Relaxed surfaces of Sc5Ti2B8C2H2 (R-3m)

Miller indices refer to the conventional cell with roughly a = 3.1 Å, c = 65.7 Å. A slab's termination, or an adsorbate's site, needn't be the most stable one. Unless it was free, the lattice is the bulk crystal's, which may come from another functional.

A (0001) slab (8 B, 2 C, 2 H, 5 Sc and 2 Ti atoms), relaxed in r2SCAN:
19
Lattice="3.1523 0 0 -1.5761 2.7299 0 0 0 35.6702" pbc="T T F"
H 0 0 7.343
Sc 1.576 0.91 8.405
C 0 1.82 9.679
Sc 0 0 10.964
B 1.576 0.91 12.896
B 0 1.82 12.911
Ti 0 0 14.474
B 1.576 0.91 16.063
B 0 1.82 16.061
Sc 0 0 17.835
B 1.576 0.91 19.61
B 0 1.82 19.607
Ti 0 0 21.196
B 1.576 0.91 22.759
B 0 1.82 22.774
Sc 0 0 24.706
C 1.576 0.91 25.991
Sc 0 1.82 27.265
H 0 0 28.327

A (01-15) slab (32 B, 8 C, 8 H, 20 Sc and 8 Ti atoms), relaxed in r2SCAN:
76
Lattice="3.1523 0 0 1.5761 22.4516 0 0 0 27.2024" pbc="T T F"
B 1.576 18.667 7.919
Sc 1.576 13.671 8.233
B 3.152 18.587 8.384
H 1.576 8.715 8.472
C 3.152 12.289 8.662
B 3.152 2.779 9.244
Sc 1.576 10.787 9.242
Ti 1.576 16.849 9.17
Sc 3.152 7.617 9.5
B 3.152 15.203 9.646
B 1.576 2.701 9.676
Sc 1.576 20.242 9.678
H 3.152 9.649 9.991
C 1.576 6.273 10.166
B 3.152 18.308 10.21
Ti 3.152 0.96 10.504
B 1.576 14.958 10.461
Sc 3.152 4.777 10.7
Sc 3.152 12.948 10.883
B 3.152 21.75 10.945
B 1.576 18.114 11.083
C 1.576 11.485 11.425
B 1.576 2.46 11.505
H 3.152 8.074 11.5
Ti 3.152 16.358 11.665
B 1.576 21.556 11.793
Sc 3.152 10.076 12.099
B 1.576 14.604 12.213
Sc 1.576 6.935 12.287
Sc 3.152 19.668 12.282
B 3.152 2.285 12.375
B 1.576 17.759 12.818
C 3.152 5.483 12.938
H 1.576 8.97 12.854
Ti 1.576 0.533 12.965
B 3.152 14.407 13.08
B 1.576 21.222 13.525
Sc 1.576 4.047 13.575
Sc 1.576 12.319 13.628
B 3.152 17.595 13.677
B 3.152 1.959 14.122
Ti 1.576 15.833 14.237
H 1.576 7.396 14.349
C 3.152 10.883 14.265
B 3.152 21.058 14.384
B 3.152 14.081 14.827
Sc 1.576 9.431 14.916
Sc 1.576 19.15 14.921
B 1.576 1.762 14.989
Sc 3.152 6.29 15.104
B 3.152 17.262 15.409
Ti 3.152 0.008 15.538
H 3.152 8.292 15.703
B 1.576 13.906 15.698
C 1.576 4.881 15.777
B 3.152 20.704 16.119
Sc 3.152 3.418 16.319
B 1.576 17.068 16.257
Sc 3.152 11.589 16.502
B 1.576 1.408 16.741
Ti 3.152 15.406 16.698
C 1.576 10.093 17.036
B 1.576 20.51 16.993
H 3.152 6.717 17.212
B 1.576 13.665 17.527
Sc 3.152 18.575 17.524
B 3.152 1.163 17.556
Sc 3.152 8.749 17.702
Sc 1.576 5.579 17.96
B 3.152 13.587 17.959
Ti 3.152 21.969 18.032
C 3.152 4.077 18.54
H 1.576 7.651 18.73
B 1.576 20.231 18.818
Sc 1.576 2.695 18.97
B 3.152 20.15 19.283

A (01-18) slab (32 B, 8 C, 8 H, 20 Sc and 8 Ti atoms), relaxed in r2SCAN with the first 32 atoms held:
76
Lattice="3.1523 0 0 0 23.1596 0 0 0 27.2439" pbc="T T F"
C 1.576 2.867 11.43
B 0 12.197 11.644
H 0 6.436 11.653
Sc 0 1.364 11.891
B 0 19.121 12.019
B 1.576 22.406 12.149
Sc 1.576 17.153 12.326
B 1.576 11.899 12.504
B 0 15.185 12.633
Sc 0 9.782 12.761
H 0 4.71 12.999
B 0 22.108 13.008
C 1.576 8.279 13.222
Ti 1.576 20.346 13.383
B 1.576 14.902 13.498
Sc 1.576 3.506 13.559
Sc 0 6.782 13.685
B 0 18.546 13.746
Ti 0 13.102 13.861
C 0 2.009 14.022
H 1.576 5.578 14.245
B 1.576 11.339 14.235
Sc 1.576 0.506 14.483
B 1.576 18.263 14.611
B 0 21.548 14.74
Sc 0 16.295 14.918
B 0 11.041 15.095
B 1.576 14.327 15.225
Sc 1.576 8.924 15.353
H 1.576 3.852 15.591
B 1.576 21.25 15.6
C 0 7.421 15.814
B 0 16.655 7.87
B 1.576 16.518 8.308
Ti 0 14.645 8.868
B 1.576 13.114 9.274
Sc 0 18.026 9.794
B 0 22.994 9.927
B 0 12.728 9.977
H 1.576 5.572 10.058
Sc 1.576 10.663 10.109
B 1.576 16.033 10.094
B 1.576 22.847 10.353
C 0 9.232 10.549
Sc 0 4.324 10.909
B 0 15.752 10.947
Sc 1.576 7.703 10.969
Ti 0 21.062 10.965
B 1.576 19.362 11.214
Ti 1.576 13.965 11.365
Ti 0 19.489 15.928
B 0 14.037 16.029
Sc 0 2.641 16.244
Ti 1.576 12.249 16.309
B 1.576 17.69 16.289
Sc 1.576 5.917 16.351
C 1.576 1.167 16.766
B 0 10.528 16.905
H 0 4.667 17.035
B 0 17.391 17.137
Sc 0 22.811 17.123
B 1.576 20.747 17.297
B 1.576 10.172 17.428
Sc 1.576 15.405 17.45
Sc 0 8 18.054
B 0 20.417 18.077
H 0 2.914 18.385
Ti 1.576 18.718 18.353
C 1.576 6.452 18.527
B 0 16.903 18.922
Sc 1.576 1.657 18.986
Sc 0 5.008 19.044
C 0 0.085 19.398
B 1.576 16.773 19.376
Sc 1.576 21.816 19.656
H 1.576 3.785 19.93

A (10-11) slab (32 B, 8 C, 8 H, 20 Sc and 8 Ti atoms), relaxed in r2SCAN:
76
Lattice="3.1523 0 0 -1.5761 22.0045 0 0 0 28.2599" pbc="T T F"
Sc 0 15.272 7.625
Ti 0 18.589 7.862
C 1.576 14.043 8.375
B 1.576 19.969 8.597
B 1.576 17.107 8.676
H 0 10.533 9
Sc 0 12.709 9.294
B 0 20.153 9.392
B 0 17.038 9.525
Sc 0 0.043 10.1
Sc 1.576 9.696 10.259
H 1.576 11.783 10.275
Sc 1.576 15.178 10.398
Ti 1.576 18.613 10.433
B 1.576 1.647 11.072
B 1.576 4.953 11.095
C 0 8.552 11.217
B 0 20.275 11.155
C 0 13.884 11.251
B 0 17.066 11.336
B 0 5.015 11.549
B 0 1.788 11.792
B 1.576 20.303 12.026
Sc 1.576 7.214 12.08
H 1.576 10.596 12.104
Sc 1.576 12.67 12.241
B 1.576 17.069 12.228
Ti 1.576 3.386 12.657
Sc 1.576 0.068 12.844
Ti 0 18.717 13.036
Sc 0 9.673 13.129
H 0 11.77 13.221
Sc 0 15.199 13.232
B 0 5.141 13.361
B 0 1.904 13.597
B 1.576 20.369 13.787
B 1.576 17.178 14.009
C 1.576 8.408 14.097
C 1.576 13.935 14.163
B 1.576 5.166 14.251
B 1.576 1.974 14.473
B 0 20.439 14.663
B 0 17.203 14.898
Sc 0 7.144 15.028
H 0 10.573 15.039
Sc 0 12.67 15.131
Ti 0 3.626 15.224
Sc 0 0.271 15.416
Ti 1.576 18.957 15.603
B 1.576 5.275 16.032
Sc 1.576 9.673 16.019
B 1.576 2.04 16.234
H 1.576 11.747 16.156
Sc 1.576 15.13 16.18
B 0 20.556 16.468
B 0 17.329 16.711
B 0 5.278 16.924
C 0 8.459 17.009
C 0 13.791 17.043
B 0 2.068 17.104
B 1.576 17.39 17.165
B 1.576 20.696 17.188
Ti 1.576 3.73 17.826
Sc 1.576 7.165 17.861
H 1.576 10.56 17.985
Sc 1.576 12.647 18.001
Sc 1.576 0.295 18.16
B 0 5.305 18.735
B 0 2.19 18.868
Sc 0 9.634 18.966
H 0 11.81 19.26
B 1.576 5.236 19.584
B 1.576 2.375 19.663
C 1.576 8.3 19.885
Ti 0 3.754 20.397
Sc 0 7.071 20.634
